Relaxed surfaces of Co5Pt2 (C2/m)

Miller indices refer to the conventional cell with roughly a = 8.2 Å, b = 3.7 Å, c = 5.8 Å, beta = 98.5°. A slab's termination, or an adsorbate's site, needn't be the most stable one. Unless it was free, the lattice is the bulk crystal's, which may come from another functional.

A (112) slab (20 Co and 8 Pt atoms, net moment 40.5 μB), relaxed in RPBE:
28
Lattice="4.5455 0 0 2.1917 9.1847 0 0 0 20.711" pbc="T T F"
Pt 3.007 2.591 7.108
Pt 2.948 7.809 7.106
Co 0.716 1.301 7.231
Co 5.255 3.891 7.211
Co 3.057 5.214 7.222
Co 5.224 6.523 7.222
Co 5.255 9.138 7.228
Co 3.786 1.306 9.231
Co 1.488 2.596 9.214
Co 3.752 3.911 9.216
Co 3.773 6.509 9.249
Co 5.944 7.872 9.227
Pt 1.465 5.192 9.264
Pt 3.71 9.183 9.361
Pt 4.524 2.608 11.35
Pt 2.224 6.598 11.447
Co 0.009 0.01 11.497
Co 2.256 1.299 11.48
Co 2.29 3.919 11.484
Co 4.46 5.282 11.462
Co 4.482 7.879 11.495
Co 0.781 1.304 13.48
Co 2.978 2.652 13.484
Co 3.009 5.267 13.489
Co 5.177 6.577 13.489
Co 2.978 7.899 13.5
Pt 3.035 0.014 13.603
Pt 5.286 3.982 13.605

A (112) slab with H added as an adsorbate (40 Co, 1 H and 16 Pt atoms, net moment 81 μB), relaxed in RPBE with the first 28 atoms held:
57
Lattice="9.091 0 0 2.1917 9.1847 0 0 0 20.711" pbc="T T F"
Pt 3.007 2.591 5.858
Pt 7.552 2.591 5.858
Pt 2.948 7.809 5.856
Pt 7.493 7.809 5.856
Co 0.716 1.301 5.981
Co 5.261 1.301 5.981
Co 5.255 3.891 5.961
Co 9.801 3.891 5.961
Co 3.057 5.214 5.972
Co 7.602 5.214 5.972
Co 5.224 6.523 5.972
Co 9.77 6.523 5.972
Co 5.255 9.138 5.978
Co 9.801 9.138 5.978
Co 3.786 1.306 7.981
Co 8.331 1.306 7.981
Co 1.488 2.596 7.964
Co 6.033 2.596 7.964
Co 3.752 3.911 7.966
Co 8.297 3.911 7.966
Pt 1.465 5.192 8.014
Pt 6.01 5.192 8.014
Co 3.773 6.509 7.999
Co 8.319 6.509 7.999
Co 5.944 7.872 7.977
Co 10.489 7.872 7.977
Pt 3.71 9.183 8.111
Pt 8.255 9.183 8.111
Pt 4.524 2.606 10.095
Pt 9.07 2.606 10.096
Co 0.01 0.006 10.248
Co 4.551 0.008 10.238
Co 2.257 1.301 10.225
Co 6.804 1.298 10.227
Co 2.292 3.922 10.235
Co 6.837 3.915 10.231
Co 4.455 5.276 10.212
Co 9.002 5.28 10.208
Pt 2.219 6.599 10.201
Pt 6.757 6.593 10.205
Co 4.48 7.882 10.245
Co 9.021 7.874 10.242
Co 0.782 1.302 12.227
Co 5.331 1.302 12.224
Co 7.528 2.647 12.232
Co 2.978 2.661 12.228
Co 7.552 5.261 12.239
Co 9.699 6.575 12.236
Co 7.52 7.905 12.248
Pt 3.042 0.031 12.346
Pt 7.58 0.012 12.347
Pt 5.294 3.967 12.349
Co 3.005 5.256 12.272
Co 5.18 6.577 12.255
Co 2.981 7.906 12.281
Pt 9.828 3.981 12.35
H 3.718 6.577 13.191

A (112) slab with H added as an adsorbate (40 Co, 1 H and 16 Pt atoms, net moment 81 μB), relaxed in RPBE with the first 28 atoms held:
57
Lattice="9.091 0 0 2.1917 9.1847 0 0 0 20.711" pbc="T T F"
Pt 3.007 2.591 5.858
Pt 7.552 2.591 5.858
Pt 2.948 7.809 5.856
Pt 7.493 7.809 5.856
Co 0.716 1.301 5.981
Co 5.261 1.301 5.981
Co 5.255 3.891 5.961
Co 9.801 3.891 5.961
Co 3.057 5.214 5.972
Co 7.602 5.214 5.972
Co 5.224 6.523 5.972
Co 9.77 6.523 5.972
Co 5.255 9.138 5.978
Co 9.801 9.138 5.978
Co 3.786 1.306 7.981
Co 8.331 1.306 7.981
Co 1.488 2.596 7.964
Co 6.033 2.596 7.964
Co 3.752 3.911 7.966
Co 8.297 3.911 7.966
Pt 1.465 5.192 8.014
Pt 6.01 5.192 8.014
Co 3.773 6.509 7.999
Co 8.319 6.509 7.999
Co 5.944 7.872 7.977
Co 10.489 7.872 7.977
Pt 3.71 9.183 8.111
Pt 8.255 9.183 8.111
Pt 4.543 2.638 10.118
Pt 9.076 2.613 10.099
Co 0.009 0.017 10.245
Co 4.552 0.025 10.244
Co 2.269 1.313 10.226
Co 6.805 1.307 10.227
Co 2.299 3.928 10.234
Co 6.844 3.922 10.219
Co 4.454 5.293 10.192
Co 9.005 5.29 10.217
Pt 2.223 6.608 10.195
Pt 6.767 6.601 10.195
Co 9.024 7.885 10.244
Co 4.484 7.884 10.251
Co 0.78 1.313 12.229
Co 5.326 1.299 12.228
Co 2.967 2.651 12.23
Co 7.53 2.656 12.225
Co 3.003 5.282 12.236
Co 7.562 5.268 12.232
Co 5.162 6.588 12.233
Co 9.723 6.583 12.238
Co 2.973 7.911 12.25
Co 7.524 7.913 12.243
Pt 3.032 0.02 12.353
Pt 7.581 0.02 12.353
Pt 5.268 3.972 12.43
Pt 9.832 3.988 12.355
H 5.535 4.537 13.897

A (112) slab with OH added as an adsorbate (40 Co, 1 H, 1 O and 16 Pt atoms, net moment 81.7 μB), relaxed in RPBE with the first 28 atoms held:
58
Lattice="9.091 0 0 2.1917 9.1847 0 0 0 20.711" pbc="T T F"
Pt 3.007 2.591 5.858
Pt 7.552 2.591 5.858
Pt 2.948 7.809 5.856
Pt 7.493 7.809 5.856
Co 0.716 1.301 5.981
Co 5.261 1.301 5.981
Co 5.255 3.891 5.961
Co 9.801 3.891 5.961
Co 3.057 5.214 5.972
Co 7.602 5.214 5.972
Co 5.224 6.523 5.972
Co 9.77 6.523 5.972
Co 5.255 9.138 5.978
Co 9.801 9.138 5.978
Co 3.786 1.306 7.981
Co 8.331 1.306 7.981
Co 1.488 2.596 7.964
Co 6.033 2.596 7.964
Co 3.752 3.911 7.966
Co 8.297 3.911 7.966
Pt 1.465 5.192 8.014
Pt 6.01 5.192 8.014
Co 3.773 6.509 7.999
Co 8.319 6.509 7.999
Co 5.944 7.872 7.977
Co 10.489 7.872 7.977
Pt 3.71 9.183 8.111
Pt 8.255 9.183 8.111
Pt 4.527 2.608 10.085
Pt 9.067 2.621 10.092
Co 9.092 0.021 10.228
Co 2.251 1.315 10.211
Co 6.808 1.304 10.22
Co 2.295 3.924 10.216
Co 6.835 3.94 10.248
Co 4.473 5.293 10.228
Co 9.004 5.293 10.23
Pt 2.233 6.611 10.175
Pt 6.771 6.601 10.22
Co 4.567 0.004 10.256
Co 4.494 7.874 10.252
Co 9.018 7.881 10.265
Co 0.765 1.326 12.224
Co 5.337 1.296 12.222
Co 2.967 2.667 12.226
Co 7.53 2.658 12.231
Co 2.999 5.277 12.233
Co 9.814 6.583 12.234
Co 2.976 7.909 12.24
Pt 3.004 0.074 12.328
Pt 5.247 3.928 12.346
Co 7.58 5.185 12.311
Co 5.085 6.58 12.311
Co 7.554 7.99 12.317
Pt 7.599 0.031 12.35
Pt 9.842 3.98 12.355
O 6.751 6.584 13.55
H 6.741 6.563 14.522

A (112) slab with OH added as an adsorbate (40 Co, 1 H, 1 O and 16 Pt atoms, net moment 81.6 μB), relaxed in RPBE with the first 28 atoms held:
58
Lattice="9.091 0 0 2.1917 9.1847 0 0 0 20.711" pbc="T T F"
Pt 3.007 2.591 5.858
Pt 7.552 2.591 5.858
Pt 2.948 7.809 5.856
Pt 7.493 7.809 5.856
Co 0.716 1.301 5.981
Co 5.261 1.301 5.981
Co 5.255 3.891 5.961
Co 9.801 3.891 5.961
Co 3.057 5.214 5.972
Co 7.602 5.214 5.972
Co 5.224 6.523 5.972
Co 9.77 6.523 5.972
Co 5.255 9.138 5.978
Co 9.801 9.138 5.978
Co 3.786 1.306 7.981
Co 8.331 1.306 7.981
Co 1.488 2.596 7.964
Co 6.033 2.596 7.964
Co 3.752 3.911 7.966
Co 8.297 3.911 7.966
Pt 1.465 5.192 8.014
Pt 6.01 5.192 8.014
Co 3.773 6.509 7.999
Co 8.319 6.509 7.999
Co 5.944 7.872 7.977
Co 10.489 7.872 7.977
Pt 3.71 9.183 8.111
Pt 8.255 9.183 8.111
Pt 4.514 2.61 10.092
Pt 9.065 2.61 10.086
Co 4.548 0.007 10.226
Co 9.086 0.009 10.232
Co 2.246 1.3 10.212
Co 6.798 1.308 10.217
Co 2.28 3.925 10.224
Co 6.835 3.917 10.221
Co 4.454 5.279 10.24
Co 9.001 5.28 10.195
Pt 2.227 6.594 10.242
Pt 6.748 6.598 10.196
Co 9.027 7.876 10.229
Co 4.471 7.882 10.273
Co 0.772 1.305 12.212
Co 5.338 1.306 12.221
Co 7.543 2.64 12.23
Co 2.966 2.672 12.221
Co 7.537 5.27 12.234
Co 9.629 6.578 12.222
Co 7.508 7.903 12.242
Pt 7.562 0.014 12.338
Pt 3.062 0.073 12.335
Pt 5.319 3.93 12.344
Pt 9.808 3.984 12.342
Co 3.011 5.174 12.318
Co 5.247 6.579 12.309
Co 2.967 7.996 12.321
O 3.694 6.59 13.617
H 3.758 6.569 14.585
